Relaxed crystal structures

PtTe2 (P-3m1), relaxed in vdW-DF-cx:
{"group": "P-3m1", "cell": {"a": 4.053, "c": 5.162}, "sites": [["Pt", "1a", 0, 0, 0], ["Te", "2d", "1/3", "2/3", 0.2637]]}
